Relaxed point defects in TaMg2Cu3O6 (C2/m)

Each is one defect in a periodic cell, named by the atoms that it adds and removes. Nearby atoms may have rearranged, and its site needn't be the most stable one. Unless it was free, the lattice is the bulk crystal's, which may come from another functional.

Ta in place of one O atom (Cu24Mg16O47Ta9, charge +1), loosely relaxed in r2SCAN:
96
Lattice="-10.6809 0 0.0003 1.7828 9.2387 -5.7262 1.7828 -9.2387 -5.7262" pbc="T T T"
Ta 3.51 -0.001 -11.276
O -0.302 -0.001 -11.025
O 2.623 -1.532 -10.396
O 2.622 1.53 -10.397
O -2.75 -1.775 -10.314
O -2.754 1.776 -10.314
Ta -2.061 0.002 -10.083
Cu -5.581 0.001 -8.965
Cu 2.665 -4.618 -8.576
Cu -5.337 -3.071 -8.622
Cu -7.969 -1.478 -8.566
Cu -7.971 1.477 -8.566
Cu -0.072 2.989 -8.55
Cu -5.334 3.07 -8.623
Cu 2.665 4.618 -8.575
Cu -0.069 -3.002 -8.55
Cu -2.628 -1.983 -8.452
Cu -2.629 1.985 -8.451
Cu -0.549 0.012 -8.222
O -5.231 0.001 -6.923
O -5.382 -6.07 -6.775
O -2.587 -4.549 -6.75
O -5.384 -3.119 -6.798
O -5.383 3.12 -6.798
O -2.587 4.549 -6.751
O -5.381 6.071 -6.775
O -0.026 -6.076 -6.713
O -7.979 -4.605 -6.749
O -0.054 -3.094 -6.693
O -8.08 -1.458 -6.732
O -2.645 -1.52 -6.678
O -8.08 1.458 -6.732
O -2.645 1.52 -6.676
O -0.054 3.093 -6.693
O -7.979 4.605 -6.748
O -0.026 6.076 -6.713
O 0.058 0 -6.487
Ta -3.601 -0.001 -5.854
Ta -6.253 -4.568 -5.761
Mg -6.235 -1.514 -5.801
Mg -6.236 1.514 -5.802
Ta -6.253 4.568 -5.761
Mg -6.219 -7.616 -5.729
Mg -0.921 -7.641 -5.745
Mg -3.572 -6.051 -5.731
Mg 1.772 -6.143 -5.695
Ta -0.887 -4.59 -5.682
Mg -3.568 -3.061 -5.715
Mg 1.768 -3.061 -5.703
Mg -3.568 3.062 -5.713
Mg 1.769 3.06 -5.702
Ta -0.886 4.589 -5.683
Mg -3.571 6.051 -5.73
Mg 1.773 6.143 -5.695
Mg -6.218 7.616 -5.728
Mg -0.921 7.64 -5.744
Ta -8.898 0 -5.633
Mg -0.9 -1.532 -5.534
Mg -0.9 1.531 -5.531
O -4.463 -1.473 -4.8
O -4.464 1.473 -4.801
O -1.776 -6.085 -4.676
O -7.094 -6.049 -4.72
O -4.547 -4.558 -4.699
O 0.827 -4.604 -4.674
O -7.081 -3.104 -4.716
O -7.123 0 -4.712
O -7.081 3.103 -4.717
O -4.547 4.558 -4.698
O 0.828 4.603 -4.675
O -7.093 6.049 -4.719
O -1.775 6.083 -4.676
O -1.771 -3.152 -4.627
O 0.981 -1.509 -4.567
O -1.952 -0.001 -4.624
O 0.981 1.508 -4.566
O -1.77 3.152 -4.626
Cu -4.397 -1.851 -3.033
Cu -4.4 1.852 -3.033
Cu -4.447 -4.614 -2.862
Cu -7.143 -3.098 -2.883
Cu -7.324 0 -2.896
Cu -7.143 3.097 -2.883
Cu -4.446 4.615 -2.861
Cu -1.83 -3.138 -2.809
Cu -1.828 -0.001 -2.807
Cu -1.829 3.141 -2.809
Cu -9.684 -1.479 -2.732
Cu -9.684 1.477 -2.731
Ta -5.125 0 -1.258
O -4.45 -1.821 -1.203
O -4.451 1.821 -1.203
O -7.078 0 -1.055
O -1.688 0 -0.982
O -9.797 -1.407 -0.882
O -9.798 1.406 -0.881

Ta in place of one O atom (Cu24Mg16O47Ta9, charge +3), loosely relaxed in r2SCAN:
96
Lattice="-10.6809 0 0.0003 1.7828 9.2387 -5.7262 1.7828 -9.2387 -5.7262" pbc="T T T"
Ta 3.495 -0.001 -11.304
O 2.649 -1.535 -10.388
O 2.649 1.535 -10.389
O -2.702 -1.646 -10.339
O 0.058 0 -10.306
O -2.703 1.645 -10.339
Ta -1.81 -0.002 -10.008
Cu -5.584 0 -8.957
Cu 2.653 -4.622 -8.58
Cu -5.324 -3.077 -8.609
Cu -0.034 -3.11 -8.569
Cu -7.994 -1.459 -8.558
Cu -7.993 1.459 -8.558
Cu -5.324 3.072 -8.61
Cu -0.035 3.111 -8.569
Cu 2.652 4.622 -8.579
Cu -2.847 -1.899 -8.496
Cu 0.323 -0.001 -8.46
Cu -2.849 1.897 -8.496
O -5.251 0 -6.891
O -5.372 -6.111 -6.757
O -7.974 -4.615 -6.754
O -2.601 -4.597 -6.761
O -5.383 -3.121 -6.787
O -5.383 3.121 -6.788
O -7.973 4.615 -6.753
O -2.6 4.597 -6.761
O -5.371 6.11 -6.757
O -0.047 -6.088 -6.733
O -0.065 -3.118 -6.728
O -8.085 -1.467 -6.727
O -2.687 -1.516 -6.727
O 0.05 0 -6.66
O -8.085 1.468 -6.728
O -2.687 1.516 -6.727
O -0.064 3.118 -6.728
O -0.047 6.089 -6.733
Ta -6.257 -4.576 -5.761
Mg -6.243 -1.519 -5.769
Ta -3.615 0.001 -5.825
Mg -6.243 1.518 -5.769
Ta -6.257 4.575 -5.76
Mg -6.266 -7.616 -5.687
Mg -0.885 -7.65 -5.718
Mg -3.573 -6.077 -5.734
Mg 1.765 -6.141 -5.703
Ta -0.893 -4.594 -5.691
Mg -3.575 -3.079 -5.721
Mg 1.758 -3.068 -5.706
Mg -3.574 3.079 -5.721
Mg 1.758 3.067 -5.706
Ta -0.893 4.594 -5.691
Mg -3.572 6.077 -5.734
Mg 1.765 6.142 -5.704
Mg -6.266 7.616 -5.687
Mg -0.884 7.651 -5.717
Mg -0.921 -1.526 -5.645
Ta -8.921 0.001 -5.645
Mg -0.921 1.525 -5.646
O -4.449 -1.483 -4.759
O -4.45 1.483 -4.758
O -7.098 -6.058 -4.703
O -1.792 -6.111 -4.687
O -4.548 -4.593 -4.696
O 0.809 -4.609 -4.679
O -7.086 -3.122 -4.702
O -1.779 -3.144 -4.656
O -7.169 -0.001 -4.695
O -1.929 0 -4.66
O -7.086 3.121 -4.702
O -1.778 3.144 -4.656
O -4.547 4.592 -4.696
O 0.81 4.609 -4.68
O -7.097 6.057 -4.702
O -1.791 6.111 -4.687
O 0.922 -1.49 -4.606
O 0.922 1.49 -4.605
Cu -4.267 -1.813 -2.979
Cu -4.268 1.814 -2.979
Cu -4.452 -4.617 -2.866
Cu -7.149 -3.103 -2.867
Cu -7.523 0.001 -2.891
Cu -7.149 3.102 -2.868
Cu -4.452 4.617 -2.866
Cu -1.836 -3.116 -2.833
Cu -9.761 -1.466 -2.764
Cu -1.817 0 -2.825
Cu -9.761 1.466 -2.763
Cu -1.834 3.116 -2.833
Ta -5.377 0 -1.396
O -4.428 -1.617 -1.127
O -4.429 1.617 -1.127
O -7.245 0 -1.025
O -1.759 0.001 -0.968
O -9.825 -1.412 -0.909
O -9.826 1.412 -0.908

Ta in place of one O atom (Cu24Mg16O47Ta9, charge +5), loosely relaxed in r2SCAN:
96
Lattice="-10.6809 0 0.0003 1.7828 9.2387 -5.7262 1.7828 -9.2387 -5.7262" pbc="T T T"
O 2.656 -1.451 -10.457
O 2.655 1.45 -10.458
O -0.171 0 -10.405
O -2.842 -1.257 -10.063
O -2.841 1.259 -10.064
Cu -5.883 0.001 -9.049
Cu 0.067 -3.199 -8.617
Cu -5.367 -3.078 -8.615
Cu -2.235 -2.388 -8.57
Cu -7.977 -1.46 -8.621
Cu 0.042 -0.001 -8.588
Cu -7.979 1.459 -8.621
Cu -2.238 2.39 -8.569
Cu -5.366 3.074 -8.616
Cu 0.067 3.197 -8.617
Ta -3.43 0.001 -8.546
O -4.951 0.001 -7.053
O -2.726 -1.33 -6.975
O -2.726 1.331 -6.975
O -0.074 -6.098 -6.784
O -7.943 -4.62 -6.772
O -2.57 -4.568 -6.821
O -5.371 -3.126 -6.788
O 0.004 -3.128 -6.789
O -8.004 -1.461 -6.78
O 0.153 0 -6.767
O -8.003 1.46 -6.78
O -5.37 3.127 -6.789
O 0.005 3.128 -6.79
O -7.942 4.62 -6.773
O -2.569 4.567 -6.821
O -0.073 6.098 -6.784
O -5.345 -6.13 -6.722
O -5.344 6.13 -6.722
Mg -3.548 -6.011 -5.802
Mg -3.562 -3.081 -5.795
Mg -6.234 -1.572 -5.782
Mg -0.811 -1.527 -5.786
Mg -0.811 1.526 -5.786
Mg -6.233 1.572 -5.782
Mg -3.561 3.081 -5.794
Mg -3.547 6.01 -5.802
Mg -6.258 -7.632 -5.715
Mg -0.972 -7.644 -5.693
Mg 1.766 -6.155 -5.727
Ta -6.256 -4.598 -5.749
Ta -0.855 -4.584 -5.728
Mg -8.874 -3.066 -5.734
Ta -8.843 0 -5.667
Mg -8.873 3.065 -5.734
Ta -6.255 4.597 -5.748
Ta -0.854 4.583 -5.728
Mg 1.767 6.154 -5.727
Mg -6.257 7.632 -5.715
Mg -0.971 7.643 -5.692
Ta -3.551 0 -5.533
O -1.762 -3.066 -4.77
O -1.786 0 -4.768
O -1.761 3.066 -4.77
O -7.097 -6.084 -4.71
O -1.792 -6.06 -4.721
O -4.507 -4.575 -4.732
O 0.822 -4.614 -4.705
O -7.06 -3.138 -4.684
O -4.429 -1.492 -4.723
O 0.971 -1.484 -4.676
O -7.071 0 -4.71
O -4.429 1.492 -4.723
O 0.971 1.483 -4.676
O -7.06 3.137 -4.684
O -4.506 4.574 -4.731
O 0.823 4.614 -4.705
O -7.096 6.083 -4.71
O -1.791 6.059 -4.721
Cu 0.868 -4.613 -2.873
Cu -4.43 -4.489 -2.912
Cu -1.798 -3.078 -2.909
Cu -4.63 -1.578 -2.855
Cu -1.749 -0.001 -2.921
Cu -4.631 1.577 -2.855
Cu -1.798 3.079 -2.91
Cu -4.429 4.49 -2.911
Cu 0.869 4.614 -2.873
Cu -7.08 -3.055 -2.843
Cu -9.757 -1.448 -2.826
Cu -7.095 0 -2.823
Cu -9.757 1.447 -2.826
Cu -7.08 3.055 -2.843
O -1.902 -0.001 -1.079
O -4.634 -1.521 -0.97
O -9.806 -1.437 -0.96
O -9.806 1.437 -0.96
O -4.635 1.52 -0.969
O -7.144 0 -0.91
Ta -0.214 0 -0.182
Ta -5.363 -0.001 -0.057

Ta in place of one O atom (Cu24Mg16O47Ta9, charge +7), loosely relaxed in r2SCAN:
96
Lattice="-10.6809 0 0.0003 1.7828 9.2387 -5.7262 1.7828 -9.2387 -5.7262" pbc="T T T"
O 2.653 -1.558 -10.472
O -5.501 0.045 -10.459
O -2.679 -1.486 -10.437
O 2.587 1.472 -10.405
O -0.65 0.213 -9.923
Cu 0.805 3.741 -8.876
Cu 0.093 -3.273 -8.751
Cu -5.308 -3.108 -8.628
Cu -2.754 -1.659 -8.603
Cu -7.972 -1.597 -8.643
Cu 0.379 -0.886 -8.648
Cu -5.306 0.076 -8.642
Cu 2.619 1.583 -8.596
Cu -5.503 3.285 -8.634
Cu -2.839 4.504 -8.62
Cu -2.628 -4.614 -8.545
Cu -3.622 2.028 -8.39
Ta -0.716 1.494 -8.256
O -2.328 1.294 -7.252
O 0.136 0.203 -6.954
O 0.071 -2.956 -6.933
O -0.133 2.915 -6.936
O 0.017 5.957 -6.899
O -7.98 -4.615 -6.828
O -5.342 -3.152 -6.797
O -2.681 -1.497 -6.766
O -7.986 -1.42 -6.813
O -5.151 0.055 -6.809
O -7.974 1.493 -6.78
O -5.31 3.171 -6.786
O -2.629 4.507 -6.8
O -7.904 4.611 -6.825
O -5.364 6.137 -6.784
O -5.369 -6.195 -6.711
O -0.184 -6.119 -6.656
O -2.578 -4.659 -6.694
O -2.792 -7.768 -6.573
Ta -0.765 -4.369 -6.012
Mg -6.48 -7.66 -5.873
Mg -0.775 7.504 -5.92
Ta -6.267 -4.612 -5.831
Mg -8.815 -3.005 -5.76
Mg -6.188 -1.569 -5.809
Mg -0.86 -1.424 -5.773
Mg -6.128 1.592 -5.759
Mg -8.798 3.07 -5.752
Ta -0.887 4.544 -5.845
Mg 1.791 6.113 -5.776
Mg -3.567 -6.08 -5.726
Mg 1.695 -6.147 -5.712
Mg -3.56 -3.136 -5.712
Ta -3.57 -0.127 -5.664
Ta -8.715 0.038 -5.664
Ta -6.228 4.654 -5.732
Mg -3.577 6.072 -5.746
Mg -6.311 7.709 -5.737
Mg -0.98 -7.681 -5.637
Mg -3.593 3.168 -5.558
Mg -0.791 1.557 -5.31
O 0.782 -4.513 -4.771
O -1.67 -3.117 -4.802
O 0.922 -1.402 -4.798
O 0.788 4.509 -4.804
O -1.718 6.031 -4.85
O -7.17 -6.081 -4.736
O -4.58 -4.644 -4.716
O -7.061 -3.139 -4.736
O -4.417 -1.519 -4.703
O -7.069 0.01 -4.679
O -1.824 0.022 -4.707
O -4.283 1.475 -4.714
O 1.054 1.509 -4.697
O -7.015 3.149 -4.694
O -1.756 3.139 -4.669
O -4.539 4.67 -4.651
O -7.116 6.113 -4.734
O -2.269 -6.532 -4.089
Cu -1.64 -3.111 -2.981
Cu -9.619 -4.422 -2.934
Cu -7.119 -3.117 -2.896
Cu 0.834 -1.469 -2.937
Cu -4.482 -1.425 -2.867
Cu -9.766 1.573 -2.872
Cu 0.879 4.524 -2.947
Cu -1.918 0.031 -2.828
Cu -6.981 0.13 -2.812
Cu -4.44 1.474 -2.792
Cu -7.09 3.033 -2.847
Cu -1.901 3.129 -2.804
O -9.911 -1.442 -1.092
O -10.024 1.498 -1.072
O -4.417 -1.553 -1.021
O -1.905 -0.008 -0.966
O -7.071 0.113 -0.924
Ta -5.353 -0.198 -0.122
Ta -0.097 -0.012 -0.029

Ta in place of one O atom (Cu24Mg16O47Ta9, charge -1), loosely relaxed in r2SCAN:
96
Lattice="-10.6809 0 0.0003 1.7828 9.2387 -5.7262 1.7828 -9.2387 -5.7262" pbc="T T T"
Ta 3.514 -0.005 -11.421
Ta -1.849 -0.044 -11.095
O -5.457 0.009 -10.474
O 2.689 -1.517 -10.434
O 0.044 0.041 -10.353
O 2.682 1.504 -10.437
Cu -3.487 1.561 -9.483
Cu -2.744 -0.802 -8.662
Cu -2.456 3.658 -8.699
Cu 2.673 -4.561 -8.618
Cu -5.436 -3.109 -8.612
Cu 0.128 -3.061 -8.635
Cu -7.97 -1.617 -8.596
Cu 0.563 -0.306 -8.589
Cu -5.276 0.108 -8.607
Cu 2.626 1.548 -8.595
Cu -5.281 3.009 -8.613
Cu 0.18 3.344 -8.599
Ta -1.417 1.322 -8.412
O -5.369 -6.069 -6.763
O -0.039 -6.107 -6.779
O -7.95 -4.591 -6.782
O -2.629 -4.631 -6.772
O -5.41 -3.094 -6.777
O -0.016 -3.102 -6.804
O -2.735 -1.552 -6.787
O -8.029 -1.466 -6.764
O 0.04 0.116 -6.779
O -8.02 1.486 -6.753
O -5.353 3.11 -6.756
O -7.927 4.599 -6.785
O -2.566 4.598 -6.814
O -5.405 6.083 -6.807
O 0.005 6.116 -6.804
O -5.316 0.03 -6.737
O -2.453 1.487 -6.654
O 0.017 3.1 -6.743
Mg -6.343 -7.672 -6.047
Ta -3.537 -0.028 -5.861
Mg -0.938 -7.702 -5.792
Mg 1.752 -6.129 -5.751
Ta -0.905 -4.598 -5.8
Mg 1.776 -3.073 -5.757
Mg -0.903 -1.533 -5.772
Ta -6.198 4.615 -5.751
Ta -0.906 4.64 -5.825
Mg 1.79 6.143 -5.758
Mg -3.536 6.158 -5.832
Mg -0.918 7.707 -5.791
Mg -3.574 -6.16 -5.674
Ta -6.218 -4.582 -5.683
Mg -3.585 -3.067 -5.722
Mg -6.211 -1.517 -5.699
Ta -8.86 0.017 -5.727
Mg -6.188 1.547 -5.667
Mg -8.878 3.101 -5.712
Mg -3.519 3.07 -5.72
Mg -6.24 7.693 -5.749
Mg -0.852 1.545 -5.416
O -7.12 -6.109 -4.757
O -1.663 -6.074 -4.721
O 0.812 -4.588 -4.733
O -4.57 -4.522 -4.702
O -7.128 -3.089 -4.715
O -1.738 -3.135 -4.74
O 0.901 -1.46 -4.745
O -4.39 -1.42 -4.692
O -1.851 -0.071 -4.691
O -4.345 1.454 -4.686
O 0.988 1.499 -4.674
O -7.073 3.132 -4.706
O -1.718 3.191 -4.679
O -4.5 4.594 -4.728
O 0.829 4.631 -4.728
O -7.1 6.082 -4.72
O -1.709 6.101 -4.74
O -4.467 7.539 -4.74
O -7.208 0.007 -4.647
Cu 0.865 -4.616 -2.894
Cu -1.692 -3.079 -2.907
Cu -7.213 -3.001 -2.895
Cu 0.841 -1.543 -2.896
Cu -1.856 -0.107 -2.865
Cu 0.835 1.56 -2.872
Cu -7.062 3.145 -2.87
Cu -1.755 3.163 -2.866
Cu -4.482 4.515 -2.885
Cu -4.466 -1.314 -2.822
Cu -6.968 -0.018 -2.789
Cu -4.503 1.429 -2.794
O -9.847 -1.469 -1.054
O -9.943 1.5 -1.069
O -4.477 -1.431 -0.976
O -1.737 -0.011 -1.041
O -7.028 0.037 -0.925
O -4.593 1.452 -0.91

Ta in place of one O atom (Cu24Mg16O47Ta9, charge -3, atomic moments summing to 1.5 μB), loosely relaxed in r2SCAN:
96
Lattice="-10.6809 0 0.0003 1.7828 9.2387 -5.7262 1.7828 -9.2387 -5.7262" pbc="T T T"
Ta -1.815 -0.089 -11.292
Ta 3.519 0.034 -11.348
O 0.143 0.158 -10.715
O 2.68 -1.499 -10.399
O -5.415 -0.032 -10.408
O 2.763 1.485 -10.387
Ta -0.694 1.581 -9.412
Cu -3.148 1.553 -8.81
Cu -2.129 3.775 -8.785
Cu -2.168 -0.681 -8.719
Cu -2.502 -4.615 -8.582
Cu -8.003 -4.54 -8.584
Cu -5.504 -3.101 -8.59
Cu 2.614 -1.572 -8.556
Cu -5.236 0.046 -8.599
Cu 1.965 1.634 -8.601
Cu -5.211 3.061 -8.581
Cu 2.645 4.613 -8.573
Cu -0.031 -3.127 -8.509
Cu 0.312 -0.568 -8.419
Cu 0.363 3.713 -8.44
O -2.717 -1.441 -6.903
O -7.916 -4.587 -6.762
O -5.424 -3.089 -6.769
O -5.344 -0.003 -6.777
O -5.398 3.142 -6.756
O -2.589 4.606 -6.772
O -5.424 6.07 -6.772
O -0.029 6.117 -6.753
O -5.465 -6.128 -6.745
O 0.013 -6.033 -6.727
O -2.533 -4.562 -6.747
O -8.052 -1.472 -6.715
O -8.091 1.463 -6.712
O -2.672 1.543 -6.685
O -7.952 4.613 -6.722
O -0.071 -3.202 -6.649
O 0.061 0.027 -6.574
O -0.026 3.097 -6.587
Mg -0.97 -7.752 -6.374
Mg -3.597 -6.14 -6.103
Ta -3.534 0.013 -5.903
Mg 1.779 -6.135 -5.755
Mg 1.749 -3.086 -5.758
Mg -3.561 -3.032 -5.832
Mg -0.901 -1.569 -5.756
Mg -6.258 1.531 -5.75
Ta -0.936 4.618 -5.768
Mg -3.554 6.134 -5.789
Mg -0.885 7.692 -5.758
Mg -6.317 -7.675 -5.695
Mg -6.226 -1.508 -5.674
Ta -8.904 0.018 -5.656
Mg -3.56 3.077 -5.707
Ta -6.231 4.613 -5.701
Mg 1.774 6.164 -5.725
Mg -6.247 7.69 -5.715
Ta -6.215 -4.57 -5.643
Mg -0.906 1.551 -5.584
Mg -8.919 3.091 -5.647
Ta -0.94 -4.705 -5.382
O -1.869 -6.463 -5.173
O -4.514 -4.556 -4.795
O -4.463 1.478 -4.799
O -4.471 7.577 -4.771
O -7.116 -6.066 -4.685
O 0.918 -4.618 -4.701
O -7.113 -3.096 -4.68
O -1.826 -3.041 -4.734
O -4.39 -1.437 -4.733
O -1.896 -0.046 -4.737
O -7.097 3.117 -4.687
O -4.525 4.601 -4.686
O 0.823 4.676 -4.681
O -7.11 6.083 -4.679
O -1.744 6.09 -4.651
O 0.94 -1.521 -4.644
O -7.178 0.007 -4.615
O 0.942 1.504 -4.596
O -1.778 3.174 -4.632
Cu -4.69 1.371 -3.014
Cu -1.802 -3.083 -2.881
Cu -7.269 -3.041 -2.862
Cu -4.388 -1.405 -2.872
Cu -1.764 -0.239 -2.942
Cu -7.242 3.01 -2.858
Cu -9.772 -1.558 -2.814
Cu -7.107 0.082 -2.759
Cu -9.701 1.525 -2.787
Cu -1.766 3.336 -2.816
O -4.728 1.363 -1.225
O -1.599 -0.074 -1.139
O -9.814 -1.491 -0.983
O -4.443 -1.517 -1.018
O -9.847 1.497 -0.979
O -7.103 0.09 -0.89

Ta in place of one O atom (Cu24Mg16O47Ta9, charge +2, atomic moments summing to 0.7 μB), loosely relaxed in r2SCAN:
96
Lattice="-10.6809 0 0.0003 1.7828 9.2387 -5.7262 1.7828 -9.2387 -5.7262" pbc="T T T"
Ta 3.498 0 -11.285
O 2.646 -1.54 -10.387
O 2.645 1.54 -10.387
O -2.705 -1.651 -10.339
O 0.056 -0.001 -10.304
O -2.706 1.649 -10.34
Ta -1.813 -0.001 -9.994
Cu -5.584 0 -8.96
Cu 2.654 -4.625 -8.582
Cu -5.316 -3.074 -8.618
Cu -0.044 -3.098 -8.561
Cu -8.008 -1.448 -8.555
Cu -8.008 1.447 -8.555
Cu -5.315 3.071 -8.618
Cu -0.044 3.098 -8.562
Cu 2.653 4.626 -8.582
Cu -2.813 -1.904 -8.485
Cu -2.815 1.901 -8.485
Cu 0.295 0 -8.442
O -5.245 0 -6.914
O -5.369 -6.111 -6.768
O -7.977 -4.619 -6.756
O -2.6 -4.602 -6.757
O -5.382 -3.13 -6.796
O -5.381 3.13 -6.797
O -7.976 4.62 -6.756
O -2.599 4.601 -6.758
O -5.368 6.112 -6.767
O -0.048 -6.092 -6.724
O -0.068 -3.122 -6.721
O -8.098 -1.464 -6.724
O -2.685 -1.521 -6.71
O -8.098 1.464 -6.724
O -2.685 1.521 -6.71
O -0.067 3.122 -6.721
O -0.047 6.092 -6.724
O 0.067 0 -6.629
Ta -6.254 -4.583 -5.769
Mg -6.246 -1.518 -5.8
Ta -3.616 0 -5.819
Mg -6.246 1.518 -5.8
Ta -6.252 4.583 -5.769
Mg -0.895 -7.66 -5.71
Mg -6.252 -7.628 -5.695
Mg -3.573 -6.091 -5.733
Mg 1.766 -6.146 -5.704
Ta -0.895 -4.6 -5.683
Mg -3.574 -3.079 -5.721
Mg 1.759 -3.068 -5.715
Mg -3.573 3.079 -5.721
Mg 1.76 3.068 -5.715
Ta -0.895 4.6 -5.683
Mg -3.572 6.091 -5.733
Mg 1.766 6.147 -5.704
Mg -6.252 7.628 -5.694
Mg -0.894 7.66 -5.709
Mg -0.923 -1.524 -5.643
Ta -8.922 0 -5.597
Mg -0.923 1.523 -5.643
O -4.459 -1.491 -4.781
O -4.459 1.491 -4.781
O -7.095 -6.062 -4.713
O -1.793 -6.111 -4.679
O -4.549 -4.596 -4.699
O 0.815 -4.611 -4.682
O -1.78 -3.15 -4.65
O -7.083 -3.125 -4.715
O -7.149 0 -4.734
O -7.082 3.125 -4.715
O -1.778 3.149 -4.651
O -4.548 4.595 -4.699
O 0.816 4.611 -4.682
O -7.093 6.062 -4.713
O -1.792 6.11 -4.678
O 0.913 -1.511 -4.602
O -1.931 0 -4.649
O 0.914 1.51 -4.602
Cu -4.331 -1.816 -2.992
Cu -4.331 1.818 -2.993
Cu -4.452 -4.615 -2.865
Cu -7.132 -3.077 -2.88
Cu -7.462 0 -2.916
Cu -7.133 3.078 -2.88
Cu -4.452 4.615 -2.865
Cu -1.848 -3.115 -2.826
Cu -9.747 -1.451 -2.758
Cu -1.823 0 -2.813
Cu -9.747 1.451 -2.758
Cu -1.847 3.114 -2.826
Ta -5.367 0 -1.385
O -4.421 -1.623 -1.125
O -4.422 1.623 -1.125
O -7.242 0 -1.019
O -1.755 0 -0.959
O -9.827 -1.407 -0.901
O -9.828 1.407 -0.901

Ta in place of one O atom (Cu24Mg16O47Ta9, charge +4, atomic moments summing to 0.8 μB), loosely relaxed in r2SCAN:
96
Lattice="-10.6809 0 0.0003 1.7828 9.2387 -5.7262 1.7828 -9.2387 -5.7262" pbc="T T T"
O 2.613 -1.511 -10.468
O 2.61 1.512 -10.469
O -0.168 -0.001 -10.414
O -2.812 -1.285 -10.09
O -2.814 1.279 -10.091
Cu -5.819 -0.003 -9.171
Cu 0.071 -3.18 -8.619
Cu -5.368 -3.074 -8.619
Cu -2.237 -2.381 -8.556
Cu -7.969 -1.46 -8.629
Ta -3.361 -0.008 -8.555
Cu -0.002 0.001 -8.585
Cu -7.969 1.46 -8.629
Cu -2.246 2.377 -8.555
Cu -5.368 3.072 -8.619
Cu 0.067 3.177 -8.619
O -4.937 0.004 -7.023
O -2.713 -1.356 -6.932
O -2.718 1.356 -6.927
O -0.083 -6.079 -6.797
O -7.948 -4.615 -6.777
O -2.578 -4.568 -6.819
O -5.368 -3.125 -6.791
O -0.003 -3.12 -6.789
O -8.003 -1.462 -6.783
O 0.142 0 -6.76
O -8.003 1.462 -6.782
O -5.367 3.126 -6.791
O -0.002 3.119 -6.789
O -7.948 4.616 -6.777
O -2.576 4.567 -6.82
O -0.082 6.08 -6.797
O -5.354 -6.133 -6.724
O -5.352 6.132 -6.724
Mg -3.554 -6.019 -5.799
Ta -6.26 -4.597 -5.756
Mg -3.561 -3.074 -5.789
Mg -6.223 -1.559 -5.795
Mg -0.821 -1.52 -5.768
Mg -0.822 1.52 -5.769
Mg -6.223 1.56 -5.794
Mg -3.561 3.074 -5.788
Ta -6.259 4.597 -5.755
Mg -3.551 6.018 -5.801
Mg -0.968 -7.652 -5.713
Mg -6.269 -7.648 -5.706
Mg 1.758 -6.156 -5.739
Ta -0.859 -4.585 -5.728
Mg -8.876 -3.059 -5.737
Ta -8.847 0 -5.687
Mg -8.876 3.059 -5.738
Ta -0.857 4.584 -5.728
Mg 1.759 6.157 -5.74
Mg -6.269 7.647 -5.707
Mg -0.967 7.652 -5.713
Ta -3.55 0.002 -5.528
O -1.763 -3.07 -4.767
O -1.763 3.07 -4.767
O -7.1 -6.075 -4.714
O -1.794 -6.059 -4.725
O -4.512 -4.576 -4.734
O 0.822 -4.606 -4.712
O -7.059 -3.135 -4.691
O -4.432 -1.492 -4.71
O 0.973 -1.482 -4.675
O -7.075 0 -4.718
O -1.788 0 -4.734
O -4.433 1.494 -4.706
O 0.973 1.482 -4.675
O -7.059 3.135 -4.691
O -4.511 4.576 -4.733
O 0.823 4.606 -4.712
O -7.099 6.075 -4.714
O -1.792 6.058 -4.725
Cu 0.868 -4.617 -2.879
Cu -4.435 -4.493 -2.912
Cu -1.803 -3.084 -2.914
Cu -1.753 -0.001 -2.881
Cu -1.803 3.085 -2.914
Cu -4.434 4.492 -2.911
Cu 0.87 4.618 -2.879
Cu -7.084 -3.046 -2.848
Cu -4.62 -1.573 -2.848
Cu -9.745 -1.445 -2.825
Cu -7.101 -0.001 -2.832
Cu -9.745 1.445 -2.825
Cu -4.622 1.573 -2.845
Cu -7.085 3.047 -2.848
O -4.632 -1.525 -0.969
O -9.817 -1.431 -0.962
O -1.876 0 -1.036
O -9.817 1.432 -0.963
O -4.634 1.525 -0.967
O -7.137 -0.001 -0.924
Ta -0.166 0.002 -0.07
Ta -5.364 0 -0.046
